Relaxed structures from a DFT study of In at the coincidence interface of Cu(111) with Ru(0001)

They can include metastable forms and reference structures, such as a clean host or a free molecule. Learned potentials proposed many of the starting structures, and made any amorphous part.

A periodic cell (Cu90InRu48), relaxed in r2SCAN with the first 25 atoms held:
139
Lattice="8.8487 2.1895 0 -6.3205 6.5684 0 0 0 23.3596" pbc="T T T"
Ru 1.865 1.82 19.224
Ru -0.64 2.51 19.224
Ru 6.286 2.876 19.211
Ru 3.736 3.631 19.201
Ru 1.248 4.398 19.211
Ru -1.245 5.075 19.206
Ru 5.706 5.415 19.201
Ru -3.764 5.81 19.211
Ru 3.176 6.228 19.201
Ru -6.305 6.564 19.224
Ru 0.625 6.946 19.206
Ru -1.931 7.631 19.206
Cu 0.414 1.442 21.442
Cu 3.009 1.428 21.478
Cu 5.542 1.465 21.459
Cu 1.751 3.516 21.503
Cu -0.872 3.696 21.478
Cu 6.797 3.752 21.503
Cu 0.398 5.747 21.459
Cu -4.779 5.815 21.503
Cu -2.171 5.871 21.459
Cu 1.633 7.959 21.478
Cu 4.341 3.645 21.597
Cu -3.459 3.742 21.597
Cu 2.886 5.696 21.597
Cu 1.69 0.731 0.171
Cu -2.113 2.916 0.214
Cu 0.401 2.889 0.171
Cu 2.969 2.894 0.217
Cu 5.531 2.887 0.224
Cu 8.025 2.883 0.168
Cu 1.651 5.046 0.227
Cu -3.387 5.138 0.226
Cu -0.87 5.095 0.183
Cu 0.429 7.247 0.182
Cu -2.085 7.296 0.183
Cu 2.938 7.261 0.213
Cu 4.214 5.087 0.272
Cu -0.835 2.149 2.247
Cu 6.771 2.147 2.249
Cu -5.876 6.546 2.247
Cu -0.83 6.539 2.241
Cu 1.689 2.17 2.254
Cu 4.232 2.167 2.26
Cu 0.411 4.339 2.255
Cu 2.949 4.348 2.283
Cu 5.493 4.344 2.277
Cu -2.104 4.354 2.257
Cu 1.699 6.532 2.257
Cu -3.355 6.567 2.256
Cu 4.226 6.552 2.279
Cu 0.444 1.428 4.323
Cu 2.967 1.438 4.32
Cu 5.501 1.42 4.296
Cu -3.349 3.612 4.317
Cu -0.826 3.601 4.309
Cu 1.695 3.618 4.331
Cu 4.228 3.615 4.323
Cu 6.765 3.602 4.312
Cu -4.604 5.82 4.315
Cu -2.082 5.805 4.297
Cu 0.447 5.802 4.297
Cu 2.972 5.812 4.323
Cu 1.719 7.999 4.304
Cu -0.794 5.062 6.332
Cu 0.468 7.264 6.336
Cu 1.722 0.705 6.397
Cu -2.075 2.857 6.363
Cu 0.446 2.878 6.403
Cu 2.964 2.892 6.393
Cu 5.497 2.859 6.352
Cu 8.042 2.885 6.386
Cu -3.329 5.069 6.354
Cu 1.724 5.081 6.378
Cu 4.241 5.069 6.371
Cu -2.08 7.254 6.351
Cu 2.994 7.284 6.361
Cu -0.781 6.525 8.346
Cu 4.205 2.129 8.412
Cu 6.772 2.138 8.405
Cu -2.013 4.324 8.355
Cu 0.491 4.346 8.438
Cu 5.5 4.272 8.386
Cu -3.327 6.502 8.436
Cu 4.242 6.541 8.393
Cu 1.756 6.564 8.403
Cu -0.808 2.137 8.493
Cu 1.713 2.154 8.496
Cu 2.991 4.354 8.471
Cu -5.852 6.55 8.466
Cu 5.427 1.382 10.399
Cu -1.91 5.76 10.412
Cu 0.539 5.9 10.419
Cu 2.94 1.27 10.535
Cu 6.724 3.509 10.538
In -3.274 3.555 10.546
Cu -4.646 5.778 10.546
Cu 1.671 8.071 10.503
Cu 0.452 1.421 10.595
Cu 4.17 3.483 10.561
Cu -0.608 3.636 10.556
Cu 1.794 3.625 10.558
Cu 2.943 5.87 10.56
Ru 1.474 0.366 12.822
Ru 3.385 2.191 12.83
Ru 0.817 2.885 12.817
Ru 7.823 3.246 12.821
Ru 5.289 3.989 12.844
Ru 2.732 4.689 12.831
Ru 0.181 5.417 12.831
Ru -2.349 6.22 12.831
Ru 2.11 7.24 12.829
Ru -0.388 8.01 12.83
Ru -1.694 3.632 12.865
Ru 4.587 6.575 12.88
Ru 1.893 1.81 14.948
Ru 6.318 2.899 14.942
Ru 1.259 4.358 14.937
Ru -1.278 5.092 14.929
Ru 0.63 6.909 14.919
Ru -1.899 7.651 14.918
Ru 2.526 8.733 14.947
Ru -0.64 2.528 14.952
Ru 3.786 3.637 14.961
Ru 5.675 5.45 14.969
Ru -3.799 5.825 14.957
Ru 3.151 6.175 14.975
Ru 3.365 2.168 17.101
Ru 0.834 2.905 17.1
Ru 7.786 3.258 17.102
Ru -1.687 3.63 17.103
Ru 5.257 3.984 17.12
Ru 2.727 4.73 17.119
Ru 0.2 5.461 17.077
Ru -2.314 6.187 17.082
Ru 4.638 6.55 17.121
Ru -4.846 6.916 17.103
Ru 2.097 7.282 17.102
Ru -0.429 8.001 17.079

A periodic cell (Cu90InRu48), relaxed in r2SCAN with the first 25 atoms held:
139
Lattice="8.8487 2.1895 0 -6.3205 6.5684 0 0 0 23.3596" pbc="T T T"
Ru 1.865 1.82 19.224
Ru -0.64 2.51 19.224
Ru 6.286 2.876 19.211
Ru 3.736 3.631 19.201
Ru 1.248 4.398 19.211
Ru -1.245 5.075 19.206
Ru 5.706 5.415 19.201
Ru -3.764 5.81 19.211
Ru 3.176 6.228 19.201
Ru -6.305 6.564 19.224
Ru 0.625 6.946 19.206
Ru -1.931 7.631 19.206
Cu 0.414 1.442 21.442
Cu 3.009 1.428 21.478
Cu 5.542 1.465 21.459
Cu 1.751 3.516 21.503
Cu -0.872 3.696 21.478
Cu 6.797 3.752 21.503
Cu 0.398 5.747 21.459
Cu -4.779 5.815 21.503
Cu -2.171 5.871 21.459
Cu 1.633 7.959 21.478
Cu 4.341 3.645 21.597
Cu -3.459 3.742 21.597
Cu 2.886 5.696 21.597
Cu 1.692 0.737 0.168
Cu -2.111 2.923 0.214
Cu 0.402 2.897 0.171
Cu 2.972 2.901 0.214
Cu 5.534 2.894 0.223
Cu 8.027 2.891 0.168
Cu -3.385 5.143 0.225
Cu -0.868 5.101 0.186
Cu 1.651 5.053 0.23
Cu -2.081 7.302 0.182
Cu 0.431 7.254 0.183
Cu 2.939 7.266 0.214
Cu 4.216 5.093 0.272
Cu -0.832 2.165 2.248
Cu 1.693 2.183 2.247
Cu 6.777 2.163 2.25
Cu -5.872 6.558 2.242
Cu -3.351 6.577 2.25
Cu -0.825 6.553 2.245
Cu 4.239 2.179 2.255
Cu -2.102 4.367 2.262
Cu 0.412 4.353 2.263
Cu 2.953 4.359 2.281
Cu 5.497 4.357 2.277
Cu 1.7 6.543 2.262
Cu 4.229 6.561 2.278
Cu 0.45 1.45 4.31
Cu 5.515 1.446 4.297
Cu 2.976 1.455 4.303
Cu -3.346 3.629 4.322
Cu -0.826 3.626 4.323
Cu 1.698 3.635 4.327
Cu 4.235 3.63 4.319
Cu 6.771 3.629 4.315
Cu -4.599 5.834 4.305
Cu -2.077 5.825 4.301
Cu 0.447 5.822 4.313
Cu 2.974 5.824 4.323
Cu 1.726 8.016 4.302
Cu -2.054 7.293 6.334
Cu 0.481 7.294 6.349
Cu 1.732 0.728 6.362
Cu -2.078 2.892 6.391
Cu 0.446 2.905 6.397
Cu 2.968 2.909 6.375
Cu 5.511 2.905 6.363
Cu 8.046 2.916 6.365
Cu -3.319 5.089 6.354
Cu -0.804 5.088 6.366
Cu 1.721 5.101 6.385
Cu 4.245 5.076 6.37
Cu 3.007 7.294 6.355
Cu 4.231 2.191 8.396
Cu 6.775 2.193 8.407
Cu -2.043 4.332 8.436
Cu 4.286 6.504 8.379
Cu -5.868 6.588 8.397
Cu -3.27 6.561 8.365
Cu -0.761 6.563 8.367
Cu 1.776 6.591 8.418
Cu -0.808 2.174 8.484
Cu 1.711 2.185 8.465
Cu 5.506 4.344 8.46
Cu 0.479 4.379 8.451
Cu 2.984 4.365 8.456
Cu 5.431 1.446 10.4
Cu -1.856 5.744 10.437
Cu 0.578 5.929 10.439
Cu 2.994 1.416 10.485
Cu -0.655 3.646 10.546
Cu 6.726 3.641 10.543
In -4.544 5.763 10.533
Cu 1.609 8.131 10.51
Cu 0.44 1.483 10.591
Cu -3.219 3.54 10.582
Cu 1.778 3.649 10.555
Cu 4.207 3.602 10.555
Cu 3.007 5.796 10.55
Ru 3.388 2.197 12.836
Ru 0.82 2.885 12.82
Ru 7.816 3.241 12.816
Ru -1.714 3.627 12.832
Ru 5.295 4.002 12.829
Ru 2.731 4.687 12.835
Ru 0.177 5.413 12.833
Ru -2.346 6.214 12.838
Ru 2.104 7.231 12.822
Ru -0.389 7.998 12.831
Ru 1.467 0.393 12.875
Ru 4.614 6.526 12.867
Ru -0.644 2.529 14.944
Ru 6.315 2.896 14.935
Ru 1.258 4.358 14.943
Ru -1.281 5.084 14.924
Ru 0.631 6.905 14.919
Ru -1.9 7.648 14.919
Ru 1.895 1.816 14.959
Ru 3.789 3.636 14.962
Ru 5.678 5.444 14.971
Ru -3.8 5.814 14.954
Ru 3.155 6.173 14.971
Ru 2.519 8.728 14.951
Ru 3.366 2.166 17.102
Ru 0.832 2.905 17.1
Ru 7.785 3.257 17.101
Ru -1.688 3.628 17.102
Ru 5.258 3.982 17.12
Ru 2.726 4.729 17.119
Ru 0.198 5.46 17.076
Ru -2.314 6.186 17.081
Ru 4.638 6.548 17.122
Ru -4.847 6.914 17.104
Ru 2.097 7.279 17.102
Ru -0.43 8 17.078

A periodic cell (Cu90InRu48), relaxed in r2SCAN with the first 25 atoms held:
139
Lattice="8.8487 2.1895 0 -6.3205 6.5684 0 0 0 23.3596" pbc="T T T"
Ru 1.865 1.82 19.224
Ru -0.64 2.51 19.224
Ru 6.286 2.876 19.211
Ru 3.736 3.631 19.201
Ru 1.248 4.398 19.211
Ru -1.245 5.075 19.206
Ru 5.706 5.415 19.201
Ru -3.764 5.81 19.211
Ru 3.176 6.228 19.201
Ru -6.305 6.564 19.224
Ru 0.625 6.946 19.206
Ru -1.931 7.631 19.206
Cu 0.414 1.442 21.442
Cu 3.009 1.428 21.478
Cu 5.542 1.465 21.459
Cu 1.751 3.516 21.503
Cu -0.872 3.696 21.478
Cu 6.797 3.752 21.503
Cu 0.398 5.747 21.459
Cu -4.779 5.815 21.503
Cu -2.171 5.871 21.459
Cu 1.633 7.959 21.478
Cu 4.341 3.645 21.597
Cu -3.459 3.742 21.597
Cu 2.886 5.696 21.597
Cu 1.7 0.725 0.169
Cu -2.105 2.911 0.214
Cu 0.41 2.883 0.17
Cu 2.979 2.889 0.216
Cu 5.54 2.882 0.223
Cu 8.034 2.877 0.166
Cu 1.661 5.039 0.228
Cu -3.378 5.131 0.228
Cu -0.861 5.088 0.184
Cu 0.439 7.24 0.181
Cu -2.075 7.291 0.183
Cu 2.948 7.254 0.215
Cu 4.222 5.081 0.274
Cu -0.819 2.138 2.243
Cu 6.791 2.134 2.246
Cu 1.706 2.16 2.249
Cu -5.857 6.535 2.244
Cu -0.812 6.527 2.241
Cu 4.252 2.158 2.259
Cu -2.089 4.343 2.259
Cu 0.427 4.327 2.256
Cu 2.968 4.335 2.288
Cu 5.51 4.333 2.279
Cu 1.717 6.516 2.26
Cu 4.242 6.538 2.284
Cu -3.337 6.556 2.254
Cu 0.47 1.415 4.311
Cu 2.996 1.426 4.311
Cu 5.531 1.406 4.294
Cu -3.327 3.594 4.324
Cu -0.805 3.585 4.308
Cu 1.719 3.602 4.331
Cu 4.257 3.6 4.332
Cu 6.792 3.581 4.307
Cu -4.578 5.803 4.314
Cu -2.059 5.79 4.297
Cu 0.469 5.782 4.301
Cu 2.998 5.79 4.336
Cu 1.752 7.976 4.299
Cu -0.776 5.035 6.34
Cu -2.042 7.242 6.338
Cu 0.512 7.244 6.327
Cu 1.754 0.692 6.373
Cu -2.049 2.817 6.358
Cu 5.534 2.845 6.364
Cu 0.473 2.862 6.395
Cu 2.995 2.875 6.39
Cu 8.088 2.853 6.365
Cu -3.296 5.042 6.358
Cu 4.276 5.047 6.399
Cu 1.746 5.057 6.389
Cu 3.046 7.252 6.374
Cu -0.712 6.517 8.322
Cu 4.246 2.121 8.409
Cu 6.828 2.131 8.388
Cu -2.016 4.212 8.355
Cu -3.303 6.498 8.383
Cu 1.822 6.542 8.406
Cu -0.761 2.082 8.462
Cu 1.746 2.138 8.481
Cu 0.509 4.318 8.456
Cu 3.019 4.335 8.477
Cu 5.529 4.269 8.451
Cu -5.793 6.513 8.451
Cu 4.328 6.492 8.461
Cu 5.53 1.433 10.376
Cu 0.71 5.862 10.445
Cu 2.981 1.293 10.521
Cu -0.595 3.448 10.545
Cu 6.758 3.582 10.527
In -1.89 5.623 10.481
Cu -4.591 5.723 10.543
Cu 1.719 8.081 10.488
Cu 0.526 1.354 10.582
Cu -3.299 3.446 10.571
Cu 4.224 3.511 10.557
Cu 1.832 3.59 10.561
Cu 3.096 5.82 10.564
Ru 3.379 2.201 12.835
Ru 0.818 2.882 12.814
Ru 7.817 3.253 12.808
Ru -1.722 3.639 12.828
Ru 5.29 4.006 12.825
Ru 2.724 4.694 12.828
Ru 0.173 5.422 12.843
Ru 4.603 6.556 12.827
Ru -4.854 6.925 12.821
Ru 2.102 7.235 12.816
Ru -0.401 8.016 12.841
Ru -2.37 6.242 12.929
Ru 1.886 1.811 14.946
Ru -0.647 2.534 14.939
Ru 6.314 2.905 14.934
Ru 1.254 4.357 14.934
Ru -1.282 5.084 14.948
Ru 0.627 6.91 14.917
Ru 2.52 8.733 14.937
Ru 4.421 1.1 14.952
Ru 3.786 3.643 14.955
Ru 5.671 5.453 14.962
Ru -3.818 5.814 14.975
Ru 3.156 6.181 14.954
Ru 3.359 2.173 17.102
Ru 0.83 2.907 17.098
Ru 7.785 3.26 17.1
Ru -1.691 3.627 17.103
Ru 5.256 3.986 17.118
Ru 2.724 4.733 17.115
Ru 0.2 5.463 17.079
Ru -2.318 6.188 17.087
Ru 4.635 6.547 17.123
Ru -4.852 6.918 17.104
Ru 2.097 7.282 17.099
Ru -0.426 8.004 17.084

A periodic cell (Cu90InRu48), relaxed in r2SCAN with the first 25 atoms held:
139
Lattice="8.8487 2.1895 0 -6.3205 6.5684 0 0 0 23.3596" pbc="T T T"
Ru 1.865 1.82 19.224
Ru -0.64 2.51 19.224
Ru 6.286 2.876 19.211
Ru 3.736 3.631 19.201
Ru 1.248 4.398 19.211
Ru -1.245 5.075 19.206
Ru 5.706 5.415 19.201
Ru -3.764 5.81 19.211
Ru 3.176 6.228 19.201
Ru -6.305 6.564 19.224
Ru 0.625 6.946 19.206
Ru -1.931 7.631 19.206
Cu 0.414 1.442 21.442
Cu 3.009 1.428 21.478
Cu 5.542 1.465 21.459
Cu 1.751 3.516 21.503
Cu -0.872 3.696 21.478
Cu 6.797 3.752 21.503
Cu 0.398 5.747 21.459
Cu -4.779 5.815 21.503
Cu -2.171 5.871 21.459
Cu 1.633 7.959 21.478
Cu 4.341 3.645 21.597
Cu -3.459 3.742 21.597
Cu 2.886 5.696 21.597
Cu 1.689 0.738 0.167
Cu -2.116 2.926 0.215
Cu 0.398 2.897 0.169
Cu 2.968 2.903 0.213
Cu 5.53 2.897 0.225
Cu 8.023 2.891 0.168
Cu -3.389 5.145 0.227
Cu -0.874 5.103 0.185
Cu 1.647 5.054 0.227
Cu -2.087 7.305 0.183
Cu 0.426 7.256 0.183
Cu 2.936 7.267 0.213
Cu 4.212 5.095 0.272
Cu -0.84 2.167 2.246
Cu 1.685 2.185 2.243
Cu 6.768 2.165 2.25
Cu -5.879 6.559 2.241
Cu -0.837 6.557 2.245
Cu 4.23 2.186 2.256
Cu -2.111 4.372 2.267
Cu 0.402 4.356 2.255
Cu 2.944 4.363 2.279
Cu 5.49 4.364 2.281
Cu 1.692 6.545 2.257
Cu -3.359 6.581 2.254
Cu 4.222 6.564 2.282
Cu 0.44 1.448 4.305
Cu 2.967 1.465 4.306
Cu 5.497 1.454 4.297
Cu -3.357 3.638 4.336
Cu -0.838 3.628 4.319
Cu 1.685 3.638 4.314
Cu 4.221 3.647 4.321
Cu 6.762 3.632 4.314
Cu -4.608 5.838 4.313
Cu -2.091 5.834 4.311
Cu 0.431 5.824 4.301
Cu 2.963 5.83 4.322
Cu 1.714 8.017 4.298
Cu 0.453 7.295 6.331
Cu 1.732 0.738 6.363
Cu -2.088 2.89 6.391
Cu 0.433 2.898 6.381
Cu 2.955 2.931 6.372
Cu 5.482 2.923 6.352
Cu 8.041 2.908 6.363
Cu -3.335 5.1 6.382
Cu -0.821 5.09 6.359
Cu 1.702 5.098 6.359
Cu 4.228 5.109 6.394
Cu -2.077 7.303 6.353
Cu 2.997 7.301 6.358
Cu 4.193 2.207 8.405
Cu 6.713 2.213 8.354
Cu -2.058 4.33 8.431
Cu 0.461 4.359 8.417
Cu -5.8 6.591 8.399
Cu -3.306 6.553 8.424
Cu -0.799 6.562 8.37
Cu 1.746 6.565 8.36
Cu -0.816 2.162 8.476
Cu 1.712 2.203 8.457
Cu 2.97 4.399 8.463
Cu 5.475 4.375 8.463
Cu 4.269 6.565 8.46
Cu 5.325 1.444 10.421
Cu -1.969 5.743 10.429
Cu 0.504 5.851 10.399
Cu 2.919 1.354 10.504
Cu -0.686 3.661 10.529
Cu -4.487 5.776 10.542
In 1.66 8.145 10.519
Cu 0.503 1.539 10.578
Cu -3.285 3.639 10.566
Cu 4.176 3.622 10.559
Cu 1.772 3.689 10.552
Cu 6.679 3.759 10.558
Cu 3.048 5.866 10.576
Ru 1.468 0.364 12.81
Ru -1.031 1.072 12.834
Ru 3.394 2.186 12.822
Ru 0.823 2.889 12.817
Ru -1.718 3.626 12.825
Ru 5.292 4.001 12.831
Ru 2.739 4.686 12.836
Ru 0.182 5.412 12.836
Ru -2.351 6.213 12.831
Ru 4.61 6.55 12.835
Ru -0.393 7.994 12.849
Ru 2.122 7.209 12.903
Ru 1.892 1.806 14.936
Ru -0.641 2.533 14.945
Ru 6.315 2.899 14.94
Ru 1.261 4.355 14.944
Ru -1.28 5.084 14.92
Ru -3.802 5.815 14.941
Ru 0.625 6.9 14.942
Ru -1.901 7.647 14.92
Ru 3.789 3.631 14.959
Ru 5.676 5.446 14.959
Ru 3.169 6.166 14.99
Ru 2.53 8.733 14.955
Ru 3.363 2.165 17.1
Ru 0.834 2.901 17.098
Ru 7.786 3.258 17.101
Ru -1.688 3.627 17.099
Ru 5.258 3.983 17.119
Ru 2.727 4.726 17.121
Ru 0.198 5.456 17.081
Ru -2.316 6.184 17.079
Ru 4.643 6.549 17.123
Ru -4.843 6.914 17.103
Ru 2.099 7.28 17.105
Ru -0.432 8 17.083

A periodic cell (Cu90InRu48), relaxed in r2SCAN with the first 25 atoms held:
139
Lattice="8.8487 2.1895 0 -6.3205 6.5684 0 0 0 23.3596" pbc="T T T"
Ru 1.865 1.82 19.224
Ru -0.64 2.51 19.224
Ru 6.286 2.876 19.211
Ru 3.736 3.631 19.201
Ru 1.248 4.398 19.211
Ru -1.245 5.075 19.206
Ru 5.706 5.415 19.201
Ru -3.764 5.81 19.211
Ru 3.176 6.228 19.201
Ru -6.305 6.564 19.224
Ru 0.625 6.946 19.206
Ru -1.931 7.631 19.206
Cu 0.414 1.442 21.442
Cu 3.009 1.428 21.478
Cu 5.542 1.465 21.459
Cu 1.751 3.516 21.503
Cu -0.872 3.696 21.478
Cu 6.797 3.752 21.503
Cu 0.398 5.747 21.459
Cu -4.779 5.815 21.503
Cu -2.171 5.871 21.459
Cu 1.633 7.959 21.478
Cu 4.341 3.645 21.597
Cu -3.459 3.742 21.597
Cu 2.886 5.696 21.597
Cu 1.687 0.737 0.167
Cu -2.117 2.925 0.213
Cu 0.397 2.897 0.168
Cu 2.968 2.901 0.213
Cu 5.529 2.895 0.225
Cu 8.021 2.89 0.168
Cu -3.391 5.145 0.225
Cu -0.874 5.104 0.185
Cu 1.647 5.053 0.227
Cu -2.087 7.303 0.185
Cu 0.424 7.254 0.185
Cu 2.933 7.266 0.213
Cu 4.211 5.094 0.271
Cu -0.843 2.166 2.241
Cu 1.683 2.183 2.241
Cu -5.884 6.556 2.241
Cu 4.229 2.182 2.259
Cu 6.765 2.162 2.253
Cu -2.114 4.371 2.261
Cu 0.402 4.355 2.254
Cu 2.946 4.361 2.278
Cu 5.488 4.361 2.278
Cu 1.689 6.542 2.261
Cu -3.364 6.578 2.253
Cu -0.838 6.554 2.25
Cu 4.218 6.563 2.279
Cu 0.433 1.447 4.298
Cu 5.495 1.447 4.308
Cu 2.96 1.459 4.305
Cu -3.363 3.637 4.324
Cu -0.842 3.629 4.307
Cu 1.687 3.637 4.311
Cu 4.227 3.639 4.322
Cu 6.758 3.628 4.311
Cu -4.619 5.834 4.311
Cu -2.099 5.83 4.31
Cu 0.43 5.82 4.31
Cu 2.961 5.823 4.324
Cu 1.708 8.011 4.305
Cu 1.71 0.728 6.359
Cu -2.102 2.898 6.365
Cu 0.431 2.908 6.36
Cu 2.967 2.926 6.362
Cu 5.499 2.909 6.371
Cu 8.033 2.902 6.359
Cu -3.352 5.098 6.374
Cu -0.83 5.089 6.357
Cu 1.702 5.097 6.374
Cu 4.231 5.098 6.391
Cu -2.09 7.296 6.355
Cu 0.452 7.287 6.355
Cu 2.984 7.28 6.364
Cu -0.857 2.187 8.4
Cu 1.734 2.21 8.397
Cu 4.212 2.196 8.41
Cu 6.758 2.185 8.413
Cu -2.083 4.339 8.419
Cu 0.453 4.378 8.421
Cu -5.858 6.522 8.398
Cu -3.341 6.545 8.415
Cu -0.814 6.559 8.371
Cu 1.739 6.573 8.417
Cu 2.973 4.396 8.463
Cu 5.478 4.357 8.462
Cu 4.261 6.544 8.464
Cu 5.407 1.442 10.409
Cu -1.998 5.756 10.418
Cu 0.495 5.933 10.425
Cu 3.018 1.32 10.5
Cu -0.724 3.739 10.517
Cu 1.586 8.056 10.508
In 0.448 1.449 10.559
Cu -3.283 3.586 10.57
Cu 4.152 3.616 10.564
Cu 6.637 3.629 10.552
Cu 1.756 3.755 10.554
Cu -4.518 5.729 10.556
Cu 3.001 5.912 10.573
Ru 3.389 2.192 12.827
Ru -1.719 3.623 12.829
Ru 5.289 3.999 12.832
Ru 2.737 4.695 12.832
Ru 0.188 5.412 12.834
Ru -2.345 6.207 12.834
Ru 4.612 6.553 12.834
Ru 2.116 7.237 12.828
Ru -0.387 8.002 12.833
Ru 0.827 2.909 12.856
Ru 7.791 3.234 12.851
Ru -4.829 6.911 12.858
Ru 1.898 1.808 14.95
Ru -0.645 2.531 14.949
Ru 6.311 2.896 14.948
Ru -1.277 5.082 14.92
Ru 0.633 6.905 14.92
Ru -1.9 7.647 14.916
Ru 3.789 3.634 14.961
Ru 1.264 4.36 14.952
Ru 5.676 5.447 14.964
Ru -3.796 5.81 14.954
Ru 3.162 6.176 14.967
Ru 2.527 8.725 14.951
Ru 3.366 2.166 17.102
Ru 0.834 2.903 17.102
Ru 7.787 3.257 17.103
Ru -1.688 3.628 17.101
Ru 5.257 3.984 17.119
Ru 2.729 4.73 17.119
Ru 0.199 5.46 17.077
Ru -2.312 6.185 17.08
Ru 4.639 6.547 17.121
Ru -4.845 6.913 17.105
Ru 2.098 7.279 17.102
Ru -0.43 7.998 17.079

A periodic cell (Cu90InRu48), relaxed in r2SCAN with the first 25 atoms held:
139
Lattice="8.8487 2.1895 0 -6.3205 6.5684 0 0 0 23.3596" pbc="T T T"
Ru 1.865 1.82 19.224
Ru -0.64 2.51 19.224
Ru 6.286 2.876 19.211
Ru 3.736 3.631 19.201
Ru 1.248 4.398 19.211
Ru -1.245 5.075 19.206
Ru 5.706 5.415 19.201
Ru -3.764 5.81 19.211
Ru 3.176 6.228 19.201
Ru -6.305 6.564 19.224
Ru 0.625 6.946 19.206
Ru -1.931 7.631 19.206
Cu 0.414 1.442 21.442
Cu 3.009 1.428 21.478
Cu 5.542 1.465 21.459
Cu 1.751 3.516 21.503
Cu -0.872 3.696 21.478
Cu 6.797 3.752 21.503
Cu 0.398 5.747 21.459
Cu -4.779 5.815 21.503
Cu -2.171 5.871 21.459
Cu 1.633 7.959 21.478
Cu 4.341 3.645 21.597
Cu -3.459 3.742 21.597
Cu 2.886 5.696 21.597
Cu 1.683 0.738 0.166
Cu -2.121 2.927 0.215
Cu 0.393 2.898 0.169
Cu 2.964 2.902 0.213
Cu 5.525 2.898 0.225
Cu 8.017 2.893 0.168
Cu -3.395 5.145 0.226
Cu -0.878 5.104 0.188
Cu 1.642 5.054 0.228
Cu -2.091 7.304 0.184
Cu 0.42 7.257 0.185
Cu 2.929 7.268 0.212
Cu 4.206 5.095 0.271
Cu -0.851 2.172 2.245
Cu 1.675 2.185 2.241
Cu -5.891 6.561 2.238
Cu 4.224 2.186 2.256
Cu 6.758 2.168 2.251
Cu -2.122 4.374 2.268
Cu 0.393 4.357 2.261
Cu 2.934 4.36 2.278
Cu 5.477 4.367 2.279
Cu 1.68 6.546 2.259
Cu -3.369 6.581 2.251
Cu -0.845 6.559 2.251
Cu 4.209 6.565 2.278
Cu 0.421 1.455 4.3
Cu 2.96 1.467 4.297
Cu 5.49 1.456 4.306
Cu -3.378 3.645 4.333
Cu -0.855 3.634 4.324
Cu 1.671 3.634 4.321
Cu 4.211 3.644 4.324
Cu 6.738 3.643 4.308
Cu -4.627 5.84 4.305
Cu -2.106 5.837 4.314
Cu 0.419 5.826 4.314
Cu 2.946 5.82 4.315
Cu 1.697 8.018 4.298
Cu 1.727 0.757 6.331
Cu 7.984 2.929 6.336
Cu 2.971 7.262 6.331
Cu -2.12 2.908 6.389
Cu 0.407 2.911 6.393
Cu 2.943 2.932 6.376
Cu 5.472 2.918 6.374
Cu -3.36 5.108 6.381
Cu -0.843 5.1 6.37
Cu 1.681 5.091 6.375
Cu 4.214 5.098 6.392
Cu -2.088 7.309 6.355
Cu 0.439 7.297 6.358
Cu 4.168 2.211 8.422
Cu 6.666 2.188 8.45
Cu -2.085 4.348 8.435
Cu 0.424 4.395 8.449
Cu 1.689 6.528 8.421
Cu -3.274 6.559 8.435
Cu -0.823 6.57 8.388
Cu -0.883 2.234 8.492
Cu 1.7 2.282 8.484
Cu 2.956 4.407 8.473
Cu 5.464 4.352 8.473
Cu 4.288 6.5 8.483
In -5.868 6.569 8.514
Cu 5.308 1.458 10.445
Cu -2.005 5.742 10.439
Cu 2.864 1.359 10.519
Cu -0.705 3.679 10.545
Cu 0.469 5.969 10.45
Cu -3.293 3.593 10.582
Cu 4.135 3.641 10.571
Cu 1.725 3.727 10.567
Cu 6.673 3.673 10.565
Cu -4.523 5.744 10.628
Cu 2.969 5.931 10.583
Cu 1.538 8.14 10.616
Cu 0.407 1.5 10.657
Ru 1.47 0.367 12.835
Ru 3.401 2.187 12.825
Ru 0.828 2.882 12.828
Ru 7.816 3.242 12.829
Ru -1.716 3.623 12.835
Ru 5.292 4 12.832
Ru 2.74 4.69 12.835
Ru 0.189 5.404 12.839
Ru -2.345 6.21 12.838
Ru 4.61 6.548 12.846
Ru 2.12 7.232 12.849
Ru -0.372 7.998 12.837
Ru 1.898 1.807 14.946
Ru -0.64 2.529 14.947
Ru 6.316 2.896 14.943
Ru 1.265 4.354 14.948
Ru -1.276 5.083 14.921
Ru -3.797 5.813 14.946
Ru 0.634 6.901 14.929
Ru -1.897 7.646 14.92
Ru 3.791 3.631 14.96
Ru 5.679 5.444 14.966
Ru 3.164 6.171 14.975
Ru 2.529 8.729 14.951
Ru 3.366 2.165 17.102
Ru 0.835 2.902 17.1
Ru 7.788 3.257 17.101
Ru -1.687 3.627 17.101
Ru 5.259 3.983 17.119
Ru 2.729 4.728 17.119
Ru 0.2 5.457 17.079
Ru -2.313 6.184 17.08
Ru 4.641 6.548 17.12
Ru -4.843 6.913 17.103
Ru 2.1 7.279 17.102
Ru -0.429 7.998 17.079
